Relaxed structures from a DFT study of these cases:
- tetrakis(dimethylamido)hafnium adsorbed on a full inhibitor layer of 3-hexyne (bound by hexyne + H* → C6H11*; 2.8 per nm²) on Cu2O(100) with 5.6 bridging OH per nm² (a model of copper's native oxide)
- the reaction O-H* + Hf(NMe2)4 → O-Hf(NMe2)3* + HNMe2 (Hf(NMe2)4 = tetrakis(dimethylamido)hafnium) at a full inhibitor layer of 3-hexyne (bound by hexyne + H* → C6H11*; 2.8 per nm²) on Cu2O(100) with 5.6 bridging OH per nm² (a model of copper's native oxide)
- the reaction Hf(NMe2)4 → Hf(NMe2)3* + NMe2* (Hf(NMe2)4 = tetrakis(dimethylamido)hafnium) at a full inhibitor layer of 3-hexyne (bound by hexyne + H* → C6H11*; 2.8 per nm²) on Cu2O(100) with 5.6 bridging OH per nm² (a model of copper's native oxide)
- the reaction O-[C6H11]* + Hf(NMe2)4 → O-Hf(NMe2)3* + [C6H11]NMe2 (Hf(NMe2)4 = tetrakis(dimethylamido)hafnium) at a full inhibitor layer of 3-hexyne (bound by hexyne + H* → C6H11*; 2.8 per nm²) on Cu2O(100) with 5.6 bridging OH per nm² (a model of copper's native oxide)
- tetrakis(dimethylamido)hafnium adsorbed on a full inhibitor layer of 3-hexyne (bound by hexyne + H* → C6H11*; 2.8 per nm²), less one molecule per cell, on Cu2O(100) with 5.6 bridging OH per nm² (a model of copper's native oxide)
- the reaction O-H* + Hf(NMe2)4 → O-Hf(NMe2)3* + HNMe2 (Hf(NMe2)4 = tetrakis(dimethylamido)hafnium) at a full inhibitor layer of 3-hexyne (bound by hexyne + H* → C6H11*; 2.8 per nm²), less one molecule per cell, on Cu2O(100) with 5.6 bridging OH per nm² (a model of copper's native oxide)
- the reaction Hf(NMe2)4 → Hf(NMe2)3* + NMe2* (Hf(NMe2)4 = tetrakis(dimethylamido)hafnium) at a full inhibitor layer of 3-hexyne (bound by hexyne + H* → C6H11*; 2.8 per nm²), less one molecule per cell, on Cu2O(100) with 5.6 bridging OH per nm² (a model of copper's native oxide)
- the reaction O-[C6H11]* + Hf(NMe2)4 → O-Hf(NMe2)3* + [C6H11]NMe2 (Hf(NMe2)4 = tetrakis(dimethylamido)hafnium) at a full inhibitor layer of 3-hexyne (bound by hexyne + H* → C6H11*; 2.8 per nm²), less one molecule per cell, on Cu2O(100) with 5.6 bridging OH per nm² (a model of copper's native oxide)

They can include metastable forms and reference structures, such as a clean host or a free molecule. Learned potentials proposed many of the starting structures, and made any amorphous part.

A slab (C26Cu64H70HfN4O40), relaxed in r2SCAN+rVV10 with the first 56 atoms held:
205
Lattice="11.9648 0 0 0 11.9648 0 0 0 30" pbc="T T F"
H 2.984 0.804 6.008
H 8.967 0.816 6.012
H 5.975 3.802 6.002
H 11.955 3.81 6.005
H 2.991 6.791 6.003
H 8.97 6.787 6
H 5.982 9.79 6.003
H 11.963 9.783 6.015
O 5.976 2.989 6.521
O 11.957 2.994 6.521
O 2.989 5.976 6.522
O 8.971 5.975 6.521
O 5.98 8.975 6.521
O 11.962 8.967 6.53
O 2.984 11.954 6.526
O 8.966 11.963 6.525
Cu 1.565 0.014 7.71
Cu 4.402 0.014 7.711
Cu 7.549 0.019 7.712
Cu 10.384 0.017 7.71
Cu 1.411 3.013 7.706
Cu 4.558 3.011 7.706
Cu 7.394 3.013 7.707
Cu 10.54 3.014 7.707
Cu 1.57 6.001 7.707
Cu 4.406 5.999 7.709
Cu 7.552 5.999 7.706
Cu 10.388 6.001 7.708
Cu 1.416 8.988 7.714
Cu 4.563 8.997 7.707
Cu 7.397 8.995 7.708
Cu 10.542 8.988 7.713
O 5.975 0.001 8.656
O 2.984 2.989 8.651
O 8.967 2.991 8.653
O 5.98 5.982 8.652
O 11.962 5.983 8.652
O 2.992 8.972 8.655
O 8.968 8.971 8.656
O 11.957 11.963 8.655
Cu 2.983 1.487 9.713
Cu 5.978 1.505 9.71
Cu 8.969 1.488 9.714
Cu 11.959 1.503 9.708
Cu 2.985 4.491 9.708
Cu 5.98 4.481 9.716
Cu 8.97 4.493 9.71
Cu 11.96 4.482 9.714
Cu 2.989 7.469 9.715
Cu 5.978 7.486 9.708
Cu 8.969 7.469 9.718
Cu 11.961 7.485 9.71
Cu 2.986 10.476 9.71
Cu 5.977 10.463 9.717
Cu 8.969 10.476 9.71
Cu 11.958 10.46 9.715
O 2.841 0.005 10.772
O 8.938 0.004 10.781
O 0.107 2.992 10.784
O 6.198 2.984 10.763
O 3.035 5.98 10.794
O 8.873 5.98 10.8
O 0.027 8.966 10.809
O 5.878 8.959 10.798
Cu 7.354 11.819 11.719
Cu 7.745 2.919 11.777
Cu 1.649 3.005 11.807
Cu 1.523 6.004 11.838
Cu 10.418 5.995 11.809
Cu 7.418 8.949 11.82
Cu 10.459 8.999 11.845
Cu 4.316 11.852 11.813
Cu 10.497 11.918 11.764
Cu 10.606 2.921 11.893
Cu 4.76 2.996 11.886
Cu 7.371 6.019 11.9
Cu 4.414 8.956 11.936
Cu 1.394 11.948 11.877
Cu 4.462 5.965 11.958
Cu 1.452 9.015 11.987
O 3.204 3.062 12.824
O 11.949 6.012 12.837
O 5.836 11.619 12.752
O 8.926 9.067 12.875
O 9.146 2.871 12.985
O 11.901 11.891 12.963
O 5.915 5.874 13.073
O 2.95 9.059 13.065
Cu 6.546 4.143 13.549
Cu 8.898 10.779 13.619
Cu 0.108 1.555 13.8
Cu 0.07 4.443 13.793
Cu 9.061 4.519 13.804
Cu 2.85 4.597 13.789
Cu 8.971 7.464 13.783
Cu 2.903 1.636 13.942
Cu 2.796 7.446 13.934
Cu 11.8 7.541 13.855
Cu 6.084 10.172 13.878
Cu 11.662 10.326 13.899
Cu 6.174 7.454 13.961
Cu 5.801 0.941 14.056
H 9.837 0.831 14.261
Cu 7.861 2.267 14.271
O 8.955 0.473 14.448
Cu 3.342 10.167 14.513
O 0.047 3.006 14.948
O 9.084 6.001 14.891
O 2.636 5.962 15.051
O 11.593 8.908 15.11
O 6.396 8.858 15.154
O 2.084 0.741 15.317
H 5.137 3.549 15.305
H 7.331 8.879 15.41
N 6.457 1.912 15.518
H 0.836 2.963 15.504
H 8.379 5.993 15.574
H 4.489 0.007 15.722
H 9.805 10.629 15.766
C 5.602 2.941 16.092
C 10.672 8.767 16.117
C 3.776 11.235 16.115
C 2.445 11.703 16.051
H 7.601 0.277 16.204
H 3.998 7.806 16.162
H 0.575 10.724 16.248
H 3.073 3.789 16.251
C 3.216 5.889 16.286
H 11.059 6.683 16.305
H 9.69 4.035 16.367
C 9.767 9.726 16.376
C 6.976 1.071 16.605
H 6.386 6.253 16.582
H 4.801 2.477 16.685
H 9.663 2.318 16.809
H 6.16 3.621 16.752
H 0.786 4.809 16.837
C 3.896 6.928 16.8
C 1.337 11.153 16.906
C 2.945 4.593 16.987
O 7.226 5.973 16.968
C 10.907 7.551 16.957
H 5.294 10.071 17.04
H 0.209 1.029 17.099
H 7.782 10.033 17.082
H 6.148 0.632 17.174
C 9.875 3.332 17.183
H 7.58 1.673 17.298
H 1.073 7.85 17.261
C 4.282 10.408 17.28
H 10.945 3.371 17.414
H 3.691 9.497 17.371
C 8.762 9.745 17.486
H 1.704 10.341 17.533
C 1.534 4.491 17.568
H 10.022 7.339 17.564
C 0.692 0.294 17.745
H 3.689 4.427 17.771
H 1.314 3.46 17.859
C 0.162 7.757 17.856
H 8.631 8.749 17.916
H 9.328 11.732 18.13
C 4.445 7.025 18.194
H 5.28 7.734 18.176
N 9.08 3.664 18.347
H 1.433 0.813 18.36
H 11.898 11.837 18.405
H 1.424 5.117 18.452
H 4.862 6.06 18.503
H 0.287 6.914 18.535
H 0.05 8.662 18.459
H 4.792 0.129 18.575
C 9.123 10.756 18.577
C 4.27 11.136 18.626
Hf 7.725 5.109 18.683
H 6.42 2.328 18.961
H 2.946 8.407 18.983
H 3.249 11.34 18.957
H 10.02 10.444 19.118
H 9.155 1.756 19.271
C 3.437 7.472 19.258
H 8.31 10.878 19.299
H 4.76 2.747 19.403
H 2.656 6.722 19.389
H 4.755 10.533 19.399
C 9.385 2.81 19.482
C 5.817 2.867 19.691
H 10.45 2.87 19.75
N 6.199 4.263 19.757
H 6.914 7.766 19.777
N 8.577 6.478 19.922
H 10.416 5.518 20.233
H 3.927 7.621 20.223
H 8.428 8.57 20.195
C 7.843 7.653 20.347
H 8.802 3.104 20.363
H 10.478 7.282 20.365
H 4.372 4.906 20.614
C 9.864 6.394 20.579
H 5.942 2.369 20.665
C 5.457 4.941 20.8
H 5.743 5.992 20.873
H 7.576 7.607 21.414
H 9.761 6.326 21.673
H 5.633 4.479 21.783

A slab (C18Cu64H46O40), relaxed in r2SCAN+rVV10 with the first 56 atoms held:
168
Lattice="11.9648 0 0 0 11.9648 0 0 0 27.5" pbc="T T F"
H 2.984 0.804 6.008
H 8.967 0.816 6.012
H 5.975 3.802 6.002
H 11.955 3.81 6.005
H 2.991 6.791 6.003
H 8.97 6.787 6
H 5.982 9.79 6.003
H 11.963 9.783 6.015
O 5.976 2.989 6.521
O 11.957 2.994 6.521
O 2.989 5.976 6.522
O 8.971 5.975 6.521
O 5.98 8.975 6.521
O 11.962 8.967 6.53
O 2.984 11.954 6.526
O 8.966 11.963 6.525
Cu 1.565 0.014 7.71
Cu 4.402 0.014 7.711
Cu 7.549 0.019 7.711
Cu 10.384 0.017 7.71
Cu 1.411 3.013 7.706
Cu 4.558 3.011 7.706
Cu 7.394 3.013 7.707
Cu 10.54 3.014 7.707
Cu 1.57 6.001 7.706
Cu 4.406 5.999 7.708
Cu 7.552 5.999 7.706
Cu 10.388 6.001 7.708
Cu 1.416 8.988 7.714
Cu 4.563 8.997 7.706
Cu 7.397 8.995 7.708
Cu 10.542 8.988 7.713
O 5.975 0.001 8.656
O 2.984 2.989 8.651
O 8.967 2.991 8.653
O 5.98 5.982 8.652
O 11.962 5.983 8.652
O 2.992 8.972 8.655
O 8.968 8.971 8.656
O 11.957 11.963 8.655
Cu 2.983 1.487 9.713
Cu 5.978 1.505 9.71
Cu 8.969 1.488 9.714
Cu 11.959 1.503 9.708
Cu 2.985 4.491 9.708
Cu 5.98 4.481 9.716
Cu 8.97 4.493 9.71
Cu 11.96 4.482 9.714
Cu 2.989 7.469 9.715
Cu 5.978 7.486 9.708
Cu 8.969 7.469 9.718
Cu 11.961 7.485 9.71
Cu 2.986 10.476 9.71
Cu 5.977 10.463 9.717
Cu 8.969 10.476 9.71
Cu 11.958 10.46 9.715
O 0.014 2.989 10.777
O 5.993 2.992 10.786
O 2.953 5.98 10.781
O 8.953 5.981 10.796
O 0.117 8.967 10.793
O 5.947 8.968 10.802
O 2.95 11.96 10.806
O 8.927 11.962 10.781
Cu 7.415 -0.001 11.826
Cu 1.516 2.948 11.829
Cu 7.498 3.032 11.841
Cu 10.483 3.005 11.834
Cu 7.434 5.981 11.846
Cu 7.501 8.953 11.809
Cu 10.42 11.923 11.845
Cu 4.522 2.921 11.879
Cu 1.482 5.931 11.873
Cu 4.408 5.986 11.892
Cu 10.449 5.961 11.872
Cu 10.582 8.941 11.854
Cu 4.495 8.998 11.949
Cu 1.444 11.957 11.858
Cu 4.448 11.957 11.862
Cu 1.545 9.03 11.965
O 9.039 8.942 12.843
O 5.938 0.022 12.921
O 3.006 2.897 12.906
O 8.999 3.073 12.901
O 11.955 5.896 12.933
O 5.92 5.976 12.915
O 11.909 11.888 12.912
O 3.022 9.062 13.067
Cu 2.846 4.53 13.744
Cu 8.874 1.47 13.788
Cu 11.692 1.511 13.838
Cu 6.185 1.623 13.811
Cu 8.963 7.391 13.838
Cu 0.08 7.513 13.811
Cu 6.169 10.359 13.795
Cu 8.902 10.534 13.773
Cu 11.833 4.339 13.903
Cu 6.12 4.423 13.869
Cu 8.945 4.625 13.883
Cu 2.9 7.42 13.888
Cu 6.19 7.528 13.856
Cu 11.897 10.327 13.881
Cu 2.412 1.533 13.976
Cu 3.621 10.359 14.272
O 8.578 0.02 14.897
O 6.38 3.012 15.032
O 2.845 5.919 15.001
O 6.442 8.952 15.006
H 4.382 0.598 15.092
O 11.566 2.916 15.051
O 8.901 6.026 15.093
O 0.033 8.893 15.073
O 1.858 0.381 15.308
H 7.367 8.979 15.292
H 8.036 6.019 15.524
H 9.163 0.064 15.661
H 0.325 2.821 15.683
H 5.69 2.984 15.704
C 4.114 11.666 15.673
H 3.834 3.668 15.805
H 10.433 10.637 15.927
C 2.724 11.596 15.931
C 3.729 5.767 16.04
H 4.353 7.745 15.95
H 11.226 6.582 16.066
C 11.111 8.71 16.103
H 6.143 11.275 16.183
C 4.481 6.792 16.467
C 10.285 9.703 16.47
H 1.452 10.007 16.505
H 1.525 4.346 16.647
C 3.689 4.387 16.629
C 5.172 11.283 16.688
C 11.271 7.396 16.801
H 1.482 7.413 16.877
H 5.026 10.261 17.049
C 2.127 10.714 16.995
H 8.311 10.103 17.138
C 2.354 4.061 17.301
H 4.511 4.252 17.336
H 6.336 7.351 17.309
H 0.522 0.101 17.521
H 5.406 1.317 17.496
H 2.281 2.993 17.518
H 10.435 7.237 17.483
C 9.246 9.694 17.545
H 2.911 10.131 17.483
C 5.436 6.804 17.616
C 0.634 7.338 17.56
H 9.018 8.668 17.847
C 5.233 0.299 17.858
H 5.76 5.791 17.872
C 1.335 11.533 18.015
H 0.721 6.395 18.1
H 2.242 4.611 18.236
H 0.704 8.154 18.283
H 4.301 0.302 18.426
H 6.048 0.05 18.542
H 1.967 0.302 18.52
H 9.876 11.546 18.499
H 4.535 8.502 18.63
C 9.632 10.517 18.777
H 0.902 10.879 18.772
C 4.854 7.482 18.86
H 3.978 6.939 19.221
H 10.511 10.092 19.264
H 8.817 10.549 19.503
H 5.588 7.533 19.667

A slab (C18Cu64H46O40), relaxed in r2SCAN+rVV10 with the first 56 atoms held:
168
Lattice="11.9648 0 0 0 11.9648 0 0 0 27.5" pbc="T T F"
H 2.984 0.804 6.008
H 8.967 0.816 6.012
H 5.975 3.802 6.002
H 11.955 3.81 6.005
H 2.991 6.791 6.003
H 8.97 6.787 6
H 5.982 9.79 6.003
H 11.963 9.783 6.015
O 5.976 2.989 6.521
O 11.957 2.994 6.521
O 2.989 5.976 6.522
O 8.971 5.975 6.521
O 5.98 8.975 6.521
O 11.962 8.967 6.53
O 2.984 11.954 6.526
O 8.966 11.963 6.525
Cu 1.565 0.014 7.71
Cu 4.402 0.014 7.711
Cu 7.549 0.019 7.711
Cu 10.384 0.017 7.71
Cu 1.411 3.013 7.706
Cu 4.558 3.011 7.706
Cu 7.394 3.013 7.707
Cu 10.54 3.014 7.707
Cu 1.57 6.001 7.706
Cu 4.406 5.999 7.708
Cu 7.552 5.999 7.706
Cu 10.388 6.001 7.708
Cu 1.416 8.988 7.714
Cu 4.563 8.997 7.706
Cu 7.397 8.995 7.708
Cu 10.542 8.988 7.713
O 5.975 0.001 8.656
O 2.984 2.989 8.651
O 8.967 2.991 8.653
O 5.98 5.982 8.652
O 11.962 5.983 8.652
O 2.992 8.972 8.655
O 8.968 8.971 8.656
O 11.957 11.963 8.655
Cu 2.983 1.487 9.713
Cu 5.978 1.505 9.71
Cu 8.969 1.488 9.714
Cu 11.959 1.503 9.708
Cu 2.985 4.491 9.708
Cu 5.98 4.481 9.716
Cu 8.97 4.493 9.71
Cu 11.96 4.482 9.714
Cu 2.989 7.469 9.715
Cu 5.978 7.486 9.708
Cu 8.969 7.469 9.718
Cu 11.961 7.485 9.71
Cu 2.986 10.476 9.71
Cu 5.977 10.463 9.717
Cu 8.969 10.476 9.71
Cu 11.958 10.46 9.715
O 2.919 0.001 10.819
O 0.131 2.992 10.77
O 5.886 2.991 10.779
O 2.833 5.981 10.778
O 9.046 5.976 10.789
O 0.081 8.97 10.801
O 5.88 8.966 10.786
O 9.089 11.961 10.785
Cu 7.464 2.957 11.724
Cu 7.454 5.933 11.73
Cu 7.451 8.953 11.75
Cu 10.567 2.966 11.765
Cu 4.346 5.958 11.797
Cu 10.531 8.96 11.849
Cu 7.534 11.936 11.764
Cu 4.479 11.957 11.795
Cu 4.443 2.912 11.923
Cu 1.554 2.955 11.922
Cu 10.52 6.051 11.908
Cu 4.416 9.091 11.916
Cu 10.559 11.878 11.904
Cu 1.428 6.081 11.958
Cu 1.47 9.116 12.018
Cu 1.467 11.937 11.964
O 9.013 2.909 12.718
O 5.903 5.884 12.742
O 8.959 8.928 12.804
O 6.019 11.949 12.799
O 2.993 2.921 13.054
O 11.947 6.198 13.075
O 2.977 9.305 13.069
O 0.012 11.796 13.089
Cu 8.827 7.286 13.646
Cu 8.97 1.376 13.727
Cu 6.23 1.597 13.683
Cu 6.041 4.346 13.739
Cu 8.886 4.455 13.683
Cu 6.084 7.435 13.7
Cu 6.191 10.316 13.693
Cu 2.998 4.586 13.836
Cu 2.989 7.634 13.821
Cu 8.961 10.503 13.77
Cu 11.789 1.503 13.853
Cu 11.828 4.557 13.881
Cu 11.844 7.858 13.977
Cu 11.725 10.157 14.001
Cu 2.456 1.579 14.184
Cu 3.725 10.531 14.278
O 8.701 5.856 14.843
O 6.412 8.842 14.839
O 11.724 3.027 14.906
O 3.046 6.119 14.887
O 8.87 11.948 14.942
H 4.582 0.739 14.957
O 6.221 2.961 14.955
H 7.808 5.871 15.215
H 7.095 3.009 15.364
H 9.667 0.03 15.483
H 10.942 3.073 15.469
H 5.732 8.822 15.526
O 2.134 0.459 15.623
H 8.893 8.192 15.636
C 4.443 11.824 15.604
C 11.786 9.056 15.76
H 6.548 11.469 15.773
H 0.854 8.728 15.954
H 1.792 4.04 16.137
H 4.321 4.177 16.108
C 3.592 6.167 16.135
H 3.657 8.247 16.147
C 3.132 11.768 16.129
C 10.905 7.934 16.239
H 0.278 11.133 16.303
O 11.349 6.795 16.364
H 10.532 10.741 16.358
C 5.675 11.514 16.434
C 9.453 8.235 16.582
C 11.528 10.352 16.578
C 3.908 7.343 16.71
C 3.731 4.822 16.776
H 9.329 9.266 16.913
H 5.611 10.522 16.894
H 5.938 1.601 17.068
C 2.375 4.166 17.052
H 2.091 10.239 17.17
H 9.088 6.239 17.293
C 2.832 11.008 17.392
C 5.945 0.601 17.509
H 2.512 3.175 17.489
C 8.849 7.261 17.578
H 7.764 7.38 17.618
H 1.777 4.776 17.732
H 4.298 4.914 17.704
H 3.727 10.493 17.74
H 6.918 0.437 17.978
H 1.4 0.492 18.133
C 4.425 7.532 18.105
H 5.063 8.424 18.134
C 11.597 10.085 18.087
H 5.186 0.577 18.293
H 5.075 6.7 18.39
H 10.809 9.404 18.407
H 0.58 9.624 18.366
C 2.303 11.951 18.474
H 9.243 7.43 18.583
H 3.041 0.752 18.716
H 11.489 11.012 18.654
H 2.657 8.518 18.895
C 3.313 7.683 19.148
H 2.696 6.783 19.178
H 2.074 11.4 19.387
H 3.72 7.86 20.146

A slab (C26Cu64H70HfN4O40), relaxed in r2SCAN+rVV10 with the first 56 atoms held:
205
Lattice="11.9648 0 0 0 11.9648 0 0 0 30" pbc="T T F"
H 2.984 0.804 6.008
H 8.967 0.816 6.012
H 5.975 3.802 6.002
H 11.955 3.81 6.005
H 2.991 6.791 6.003
H 8.97 6.787 6
H 5.982 9.79 6.003
H 11.963 9.783 6.015
O 5.976 2.989 6.521
O 11.957 2.994 6.521
O 2.989 5.976 6.522
O 8.971 5.975 6.521
O 5.98 8.975 6.521
O 11.962 8.967 6.53
O 2.984 11.954 6.526
O 8.966 11.963 6.525
Cu 1.565 0.014 7.71
Cu 4.402 0.014 7.711
Cu 7.549 0.019 7.712
Cu 10.384 0.017 7.71
Cu 1.411 3.013 7.706
Cu 4.558 3.011 7.706
Cu 7.394 3.013 7.707
Cu 10.54 3.014 7.707
Cu 1.57 6.001 7.707
Cu 4.406 5.999 7.709
Cu 7.552 5.999 7.706
Cu 10.388 6.001 7.708
Cu 1.416 8.988 7.714
Cu 4.563 8.997 7.707
Cu 7.397 8.995 7.708
Cu 10.542 8.988 7.713
O 5.975 0.001 8.656
O 2.984 2.989 8.651
O 8.967 2.991 8.653
O 5.98 5.982 8.652
O 11.962 5.983 8.652
O 2.992 8.972 8.655
O 8.968 8.971 8.656
O 11.957 11.963 8.655
Cu 2.983 1.487 9.713
Cu 5.978 1.505 9.71
Cu 8.969 1.488 9.714
Cu 11.959 1.503 9.708
Cu 2.985 4.491 9.708
Cu 5.98 4.481 9.716
Cu 8.97 4.493 9.71
Cu 11.96 4.482 9.714
Cu 2.989 7.469 9.715
Cu 5.978 7.486 9.708
Cu 8.969 7.469 9.718
Cu 11.961 7.485 9.71
Cu 2.986 10.476 9.71
Cu 5.977 10.463 9.717
Cu 8.969 10.476 9.71
Cu 11.958 10.46 9.715
O 2.936 0 10.809
O 0.132 2.992 10.769
O 5.978 2.989 10.788
O 2.694 5.986 10.782
O 9.102 5.976 10.808
O 0.131 8.965 10.784
O 5.856 8.969 10.783
O 9.071 11.961 10.769
Cu 7.488 0.009 11.693
Cu 7.471 5.941 11.694
Cu 4.249 5.985 11.746
Cu 7.453 8.868 11.704
Cu 4.486 0.027 11.789
Cu 1.622 2.982 11.843
Cu 7.551 3.086 11.765
Cu 10.583 3.075 11.784
Cu 10.557 8.831 11.779
Cu 10.564 11.955 11.849
Cu 1.459 0.018 11.908
Cu 4.504 2.955 11.9
Cu 4.396 9.115 11.922
Cu 10.507 6.001 12.047
Cu 1.516 9.152 11.996
Cu 1.372 6.032 12.096
O 5.854 5.904 12.62
O 8.988 8.71 12.721
O 6.021 0.044 12.786
O 9.084 3.194 12.812
O 3.038 3.03 13.007
O 0.006 11.91 13.021
O 2.977 9.353 13.105
O 11.907 6.155 13.26
Cu 8.922 10.379 13.496
Cu 8.965 1.526 13.568
Cu 6.277 1.671 13.649
Cu 6.017 7.456 13.584
Cu 11.677 10.101 13.605
Cu 6.194 10.339 13.613
Cu 11.949 1.664 13.711
Cu 6.016 4.391 13.668
Cu 3.086 4.673 13.839
Cu 8.698 7.192 13.753
Cu 3.024 7.659 13.817
Cu 8.82 4.645 13.906
Cu 11.798 7.827 14.122
Cu 2.526 1.809 14.296
Cu 3.75 10.629 14.262
O 8.645 11.916 14.49
O 0.145 3.249 14.609
O 6.386 8.846 14.745
H 4.673 0.808 14.937
O 6.268 3.039 14.927
Cu 11.422 5.331 14.884
O 3.118 6.183 14.955
O 8.301 5.954 15.122
H 7.334 5.943 15.205
H 7.155 3.135 15.302
H 5.686 8.82 15.413
H 9.364 8.978 15.361
H 9.065 11.938 15.356
H 10.721 11.144 15.501
H 0.488 11.398 15.517
H 0.033 3.076 15.554
C 11.918 9.274 15.588
C 4.518 11.894 15.583
H 6.616 11.499 15.678
O 2.293 0.745 15.811
H 1.009 9.098 15.81
C 11.655 10.788 15.947
H 9.968 2.104 15.993
H 4.749 4.356 16.022
C 3.836 6.271 16.106
H 3.773 8.356 16.132
H 2.243 4.013 16.188
C 3.255 11.957 16.217
H 9.211 7.56 16.364
C 9.565 8.597 16.369
C 5.765 11.519 16.367
H 1.342 7.089 16.546
C 11.061 8.509 16.494
O 10.989 4.908 16.629
C 4.154 7.467 16.645
C 4.144 4.945 16.724
H 5.696 10.505 16.771
H 9.561 0.599 16.857
C 9.516 1.702 16.908
H 8.442 1.961 16.905
H 6.095 1.558 17.117
C 2.878 4.16 17.068
H 7.661 9.147 17.135
H 2.201 10.446 17.249
H 8.797 10.484 17.171
C 8.7 9.411 17.337
C 6.074 0.534 17.499
H 3.136 3.172 17.455
H 7.996 5.888 17.485
C 1.041 7.494 17.514
N 11.587 7.816 17.483
C 11.612 11.042 17.455
C 2.992 11.165 17.474
H 11.661 0.15 17.65
H 4.749 5.087 17.621
H 1.651 8.367 17.749
H 3.875 10.583 17.741
H 2.28 4.681 17.818
C 4.932 7.669 17.914
H 5.41 8.655 17.886
H 10.7 10.661 17.909
H 7.043 0.316 17.954
H 5.753 6.953 17.956
H 0.478 10.565 17.972
N 10.214 2.158 18.079
H 5.321 0.486 18.287
Hf 10.582 4.173 18.316
H 1.204 6.73 18.27
H 9.804 7.081 18.321
H 1.69 0.684 18.356
H 8.904 9.212 18.389
C 7.778 5.661 18.533
C 2.561 0.096 18.634
H 6.809 5.136 18.565
C 10.804 7.372 18.618
H 3.356 0.789 18.915
H 1.167 2.757 18.93
N 8.823 4.863 19.116
H 11.318 6.534 19.082
H 7.633 6.614 19.074
H 9.886 0.393 19.201
C 4.123 7.564 19.21
C 9.733 1.481 19.27
H 3.619 6.596 19.275
H 3.359 8.342 19.268
H 8.657 1.643 19.447
H 10.738 8.172 19.364
H 2.309 11.464 19.513
C 1.125 3.317 19.867
N 0.028 4.263 19.85
H 2.104 3.807 19.999
H 4.771 7.668 20.084
H 10.278 1.827 20.153
H 7.549 3.935 20.537
C 8.492 4.5 20.48
H 1.018 2.586 20.686
H 9.275 3.883 20.928
C 11.949 5.017 21.081
H 8.372 5.391 21.118
H 11.085 5.686 21.109
H 0.89 5.633 21.225
H 11.875 4.358 21.962
